Relaxed crystal structures

Bi2SiS5 (I4/mmm), relaxed in r2SCAN+rVV10:
{"group": "I4/mmm", "cell": {"a": 8.157, "c": 11.723}, "sites": [["Bi", "8h", 0.2171, 0.2171, 0], ["Si", "4d", 0, 0.5, 0.25], ["S", "4e", 0, 0, 0.1374], ["S", "16n", 0, 0.2874, 0.3523]]}

Bi2SiS5 (P21/c), relaxed in r2SCAN+rVV10:
{"group": "P2_1/c", "cell": {"a": 7.823, "b": 13.207, "c": 7.819, "beta": 104.53}, "sites": [["Bi", "4e", 0.2307, 0.0797, 0.0433], ["Bi", "4e", 0.8311, 0.1338, 0.5699], ["Si", "4e", 0.3308, 0.1206, 0.6162], ["S", "4e", 0.1688, 0.2161, 0.7258], ["S", "4e", 0.1506, 0.064, 0.3755], ["S", "4e", 0.5247, 0.2193, 0.5743], ["S", "4e", 0.3883, -0.0119, 0.7715], ["S", "4e", 0.8736, 0.1155, -0.0715]]}

Bi2SiS5 (P-1), relaxed in r2SCAN+rVV10:
{"group": "P-1", "cell": {"a": 8.042, "b": 7.052, "c": 14.936, "alpha": 88.1, "beta": 90.39, "gamma": 88.43}, "sites": [["S", "1a", 0, 0, 0], ["S", "1d", 0.5, 0, 0], ["S", "2i", 0.2493, 0.4987, -0.0009], ["Bi", "2i", 0.0059, 0.3233, 0.1241], ["Bi", "2i", 0.5057, 0.3232, 0.1245], ["Bi", "2i", 0.2548, 0.8239, 0.1235], ["Bi", "2i", 0.7548, 0.8233, 0.1247], ["S", "2i", 0.007, 0.6475, 0.2188], ["S", "2i", 0.5058, 0.6494, 0.2184], ["S", "2i", 0.2614, 0.1464, 0.2189], ["S", "2i", 0.7604, 0.1506, 0.2192], ["Si", "2i", 0.1229, 0.128, 0.5027], ["Si", "2i", 0.3729, 0.3781, 0.5023], ["S", "2i", 0.9022, 0.11, 0.5796], ["S", "2i", 0.4079, 0.6253, 0.5766], ["S", "2i", 0.1495, 0.3834, 0.4255], ["S", "2i", 0.3424, 0.128, 0.583]]}

Bi2SiS5 (P-1), relaxed in r2SCAN+rVV10:
{"group": "P-1", "cell": {"a": 8.057, "b": 7.055, "c": 29.251, "alpha": 86.7, "beta": 89.52, "gamma": 88.54}, "sites": [["S", "2i", 0.0007, 0.1535, 0.0471], ["S", "2i", 0.5009, 0.1541, 0.0471], ["S", "2i", 0.2527, 0.6541, 0.0471], ["S", "2i", 0.7524, 0.655, 0.0472], ["Bi", "2i", 0.0023, 0.4754, 0.0956], ["Bi", "2i", 0.5022, 0.4752, 0.0955], ["Bi", "2i", 0.2528, 0.9752, 0.0954], ["Bi", "2i", 0.7531, 0.9749, 0.0955], ["S", "2i", 0.0015, 0.7905, 0.1587], ["S", "2i", 0.5023, 0.7909, 0.1591], ["S", "2i", 0.2557, 0.2917, 0.1587], ["S", "2i", 0.7562, 0.2931, 0.1592], ["Bi", "2i", 0.0062, 0.1093, 0.2223], ["Bi", "2i", 0.506, 0.1092, 0.2225], ["Bi", "2i", 0.256, 0.6095, 0.222], ["Bi", "2i", 0.7556, 0.6089, 0.2226], ["S", "2i", 0.0037, 0.4274, 0.2707], ["S", "2i", 0.5026, 0.4304, 0.2705], ["S", "2i", 0.26, 0.9281, 0.2705], ["S", "2i", 0.7592, 0.9315, 0.2707], ["Si", "2i", 0.1254, 0.8979, 0.4143], ["Si", "2i", 0.3769, 0.1451, 0.4148], ["Si", "2i", 0.6285, 0.3926, 0.4144], ["Si", "2i", 0.877, 0.6456, 0.4128], ["S", "2i", 0.9023, 0.8829, 0.4536], ["S", "2i", 0.4067, 0.3844, 0.4544], ["S", "2i", 0.345, 0.8868, 0.4544], ["S", "2i", 0.8498, 0.3889, 0.4535], ["S", "2i", 0.0978, 0.6639, 0.3727], ["S", "2i", 0.5997, 0.151, 0.3754], ["S", "2i", 0.1563, 0.1579, 0.3753], ["S", "2i", 0.6579, 0.6467, 0.3728]]}

Bi2SiS5 (P21), relaxed in r2SCAN+rVV10:
{"group": "P2_1", "cell": {"a": 7.332, "b": 5.789, "c": 9.849, "beta": 81.89}, "sites": [["Bi", "2a", 0.363, -0.0019, 0.1956], ["Bi", "2a", 0.8514, 0.672, 0.1788], ["Si", "2a", 0.8457, 0.1673, 0.494], ["S", "2a", 0.6315, 0.8346, 0.0242], ["S", "2a", 0.1369, -0.1503, 0.0351], ["S", "2a", 0.8724, 0.5461, 0.5067], ["S", "2a", 0.756, 1.1045, 0.3052], ["S", "2a", 0.6719, 1.078, 0.6743]]}

Bi2SiS5 (P-1), relaxed in r2SCAN+rVV10:
{"group": "P-1", "cell": {"a": 8.217, "b": 6.733, "c": 7.876, "alpha": 75.51, "beta": 104.46, "gamma": 75.69}, "sites": [["Bi", "2i", 0.2952, 0.8041, 0.0898], ["Bi", "2i", 0.065, 0.3127, 0.2952], ["Si", "2i", 0.3686, 0.7868, 0.6675], ["S", "2i", 0.1672, 0.8745, 0.402], ["S", "2i", 0.6109, 0.6134, 0.6452], ["S", "2i", 0.3563, 0.0516, 0.7617], ["S", "2i", 0.3048, 0.5504, 0.8547], ["S", "2i", 0.0366, 0.246, -0.0217]]}

Bi2SiS5 (C2/c), relaxed in r2SCAN+rVV10:
{"group": "C2/c", "cell": {"a": 17.67, "b": 8.31, "c": 12.829, "beta": 122.96}, "sites": [["Bi", "8f", 0.5495, 0.7916, 0.445], ["Bi", "8f", 0.135, 0.3109, 0.819], ["Si", "8f", 0.3218, 0.5792, 0.1703], ["S", "8f", 0.4196, 0.4529, 0.3308], ["S", "8f", 0.3773, 0.8149, 0.191], ["S", "8f", 0.1969, 0.5842, 0.1559], ["S", "8f", 0.3149, 0.454, 0.0207], ["S", "8f", 0.0255, 0.3944, 0.9061]]}

Bi2SiS5 (P21/c), relaxed in r2SCAN+rVV10:
{"group": "P2_1/a", "cell": {"a": 15.621, "b": 6.755, "c": 8.24, "beta": 114.62}, "sites": [["Bi", "4e", 0.152, 1.0788, 0.1573], ["Bi", "4e", 0.013, 0.6527, 0.2896], ["Si", "4e", 0.1696, 0.9483, 0.6631], ["S", "4e", 0.0702, 1.023, 0.3968], ["S", "4e", 0.3071, 0.9361, 0.6727], ["S", "4e", 0.1653, 0.1916, 0.8302], ["S", "4e", 0.1402, 0.6618, 0.7164], ["S", "4e", -0.0177, 0.2508, 1.0093]]}

Bi2SiS5 (P21/c), relaxed in r2SCAN+rVV10:
{"group": "P2_1/n", "cell": {"a": 10.146, "b": 12.282, "c": 6.83, "beta": 85.95}, "sites": [["Bi", "4e", 0.8575, 0.1179, 0.1272], ["Bi", "4e", 0.3952, 0.114, 0.3348], ["Si", "4e", 0.2154, 0.3251, 0.2119], ["S", "4e", 0.1313, 0.409, 0.4625], ["S", "4e", 0.4263, 0.3337, 0.2348], ["S", "4e", 0.1711, 0.4174, 0.9611], ["S", "4e", 0.1614, 0.1601, 0.1937], ["S", "4e", 0.3306, 0.1813, 0.69]]}

Bi2SiS5 (Pna21), relaxed in r2SCAN+rVV10:
{"group": "Pna2_1", "cell": {"a": 12.205, "b": 10.043, "c": 6.821}, "sites": [["Bi", "4a", 0.1269, 0.8746, 0.14], ["Bi", "4a", 0.1131, 0.4145, 0.3247], ["Si", "4a", 0.3301, 0.2207, 0.1949], ["S", "4a", 0.4005, 0.136, 0.4579], ["S", "4a", 0.3418, 0.4327, 0.2464], ["S", "4a", 0.4297, 0.1787, 0.9526], ["S", "4a", 0.1646, 0.1677, 0.1681], ["S", "4a", 0.169, 0.3394, 0.6736]]}

Bi2SiS5 (P21/c), relaxed in r2SCAN+rVV10:
{"group": "P2_1/c", "cell": {"a": 6.73, "b": 9.985, "c": 12.638, "beta": 96.73}, "sites": [["Bi", "4e", 0.696, 0.3729, 0.3813], ["Bi", "4e", 0.3181, 0.3999, 0.1254], ["Si", "4e", 0.2101, 0.2303, 0.3365], ["S", "4e", 0.48, 0.1574, 0.4267], ["S", "4e", 0.2636, 0.4423, 0.3352], ["S", "4e", 0.9781, 0.1744, 0.4244], ["S", "4e", 0.174, 0.1638, 0.1766], ["S", "4e", 0.6848, 0.3256, 0.1863]]}

Bi2SiS5 (P-1), relaxed in r2SCAN+rVV10:
{"group": "P-1", "cell": {"a": 10.368, "b": 8.147, "c": 6.788, "alpha": 53.95, "beta": 71.61, "gamma": 70.45}, "sites": [["Bi", "2i", 0.1645, -0.0035, 0.1458], ["Bi", "2i", 0.1224, 0.4923, 0.1788], ["Si", "2i", 0.4215, -0.0092, 0.729], ["S", "2i", 0.9594, 0.7761, 0.2619], ["S", "2i", 0.9365, 0.2848, 0.2718], ["S", "2i", 0.3468, 0.7242, 1.0429], ["S", "2i", 0.3585, 0.2289, 0.7908], ["S", "2i", 0.6403, 0.9369, 0.5981]]}

Bi2SiS5 (P212121), relaxed in r2SCAN+rVV10:
{"group": "P2_12_12_1", "cell": {"a": 10.537, "b": 8.203, "c": 9.64}, "sites": [["Bi", "4a", 0.4862, 0.663, 0.093], ["Bi", "4a", 0.9069, 0.9723, 0.3345], ["Si", "4a", 0.3884, 0.2624, 0.0824], ["S", "4a", 0.2988, 0.2353, 0.2772], ["S", "4a", 0.5731, 0.3631, 0.0928], ["S", "4a", 0.2805, 0.4384, 0.9677], ["S", "4a", 0.3993, 0.0222, 0.9998], ["S", "4a", 0.9063, 0.2928, 0.3549]]}

Bi2SiS5 (P-1), relaxed in HSE06+D3:
{"group": "P-1", "cell": {"a": 8.096, "b": 6.583, "c": 7.712, "alpha": 75.42, "beta": 104.58, "gamma": 75.69}, "sites": [["Bi", "2i", 0.2987, 0.8041, 0.0967], ["Bi", "2i", 0.0591, 0.3173, 0.2997], ["Si", "2i", 0.3674, 0.7853, 0.6683], ["S", "2i", 0.1585, 0.8703, 0.4028], ["S", "2i", 0.6098, 0.6209, 0.6366], ["S", "2i", 0.3508, 0.0562, 0.7624], ["S", "2i", 0.3093, 0.5404, 0.8616], ["S", "2i", 0.0363, 0.2464, -0.0198]]}

Bi2SiS5 (P21/c), relaxed in HSE06+D3:
{"group": "P2_1/n", "cell": {"a": 9.887, "b": 12.124, "c": 6.729, "beta": 84.88}, "sites": [["Bi", "4e", 0.8663, 0.1142, 0.1238], ["Bi", "4e", 0.4016, 0.1164, 0.3291], ["Si", "4e", 0.2212, 0.3288, 0.2091], ["S", "4e", 0.1353, 0.4137, 0.4638], ["S", "4e", 0.437, 0.3362, 0.2255], ["S", "4e", 0.1768, 0.4232, 0.9588], ["S", "4e", 0.1645, 0.1629, 0.1931], ["S", "4e", 0.3333, 0.1848, 0.6884]]}

Bi2SiS5 (P-1), relaxed in r2SCAN+rVV10:
{"group": "P-1", "cell": {"a": 6.851, "b": 7.901, "c": 8.671, "alpha": 110.95, "beta": 108.81, "gamma": 92.63}, "sites": [["Bi", "2i", 0.1713, 0.3023, 0.3305], ["Bi", "2i", 0.2664, 0.0959, 0.747], ["Si", "2i", 0.3881, 0.6561, 0.7801], ["S", "2i", 0.1316, 0.9709, 0.3369], ["S", "2i", 0.1551, 0.4101, 0.6618], ["S", "2i", 0.2565, 0.8631, 0.9278], ["S", "2i", 0.3169, 0.3753, 0.066], ["S", "2i", 0.4122, 0.7207, 0.567]]}

Sb2SiS5 (P-1), relaxed in r2SCAN+rVV10:
{"group": "P-1", "cell": {"a": 7.049, "b": 7.828, "c": 8.699, "alpha": 108.39, "beta": 108.16, "gamma": 96.97}, "sites": [["Sb", "2i", 0.187, 0.2925, 0.3468], ["Sb", "2i", 0.2752, 0.1011, 0.7815], ["Si", "2i", 0.3907, 0.6575, 0.7689], ["S", "2i", 0.102, 0.9632, 0.3114], ["S", "2i", 0.1693, 0.3954, 0.6523], ["S", "2i", 0.2578, 0.8455, 0.9127], ["S", "2i", 0.3229, 0.3578, 0.0624], ["S", "2i", 0.437, 0.7313, 0.5648]]}

Sb2SiS5 (P-1), relaxed in r2SCAN+rVV10:
{"group": "P-1", "cell": {"a": 7.743, "b": 7.364, "c": 8.442, "alpha": 74.66, "beta": 90.31, "gamma": 69.75}, "sites": [["Sb", "2i", 0.2456, 0.7612, 0.0008], ["Sb", "2i", 0.1104, 0.151, 0.3546], ["Si", "2i", 0.4313, 0.7448, 0.6655], ["S", "2i", 0.3607, 0.8207, 0.4063], ["S", "2i", 0.7277, 0.6021, 0.695], ["S", "2i", 0.308, 0.0004, 0.7536], ["S", "2i", 0.3329, 0.5249, 0.8145], ["S", "2i", 0.0903, 0.1745, 0.0592]]}

Bi2SiS5 (P-1), relaxed in HSE06+D3:
{"group": "P-1", "cell": {"a": 6.668, "b": 7.761, "c": 8.543, "alpha": 112.2, "beta": 108.91, "gamma": 90.83}, "sites": [["Bi", "2i", 0.1673, 0.3015, 0.3259], ["Bi", "2i", 0.2674, 0.0943, 0.7438], ["Si", "2i", 0.39, 0.6546, 0.7844], ["S", "2i", 0.1377, 0.9682, 0.3393], ["S", "2i", 0.1505, 0.4112, 0.6624], ["S", "2i", 0.2574, 0.8716, 0.9382], ["S", "2i", 0.3098, 0.3873, 0.0678], ["S", "2i", 0.4056, 0.7188, 0.5666]]}
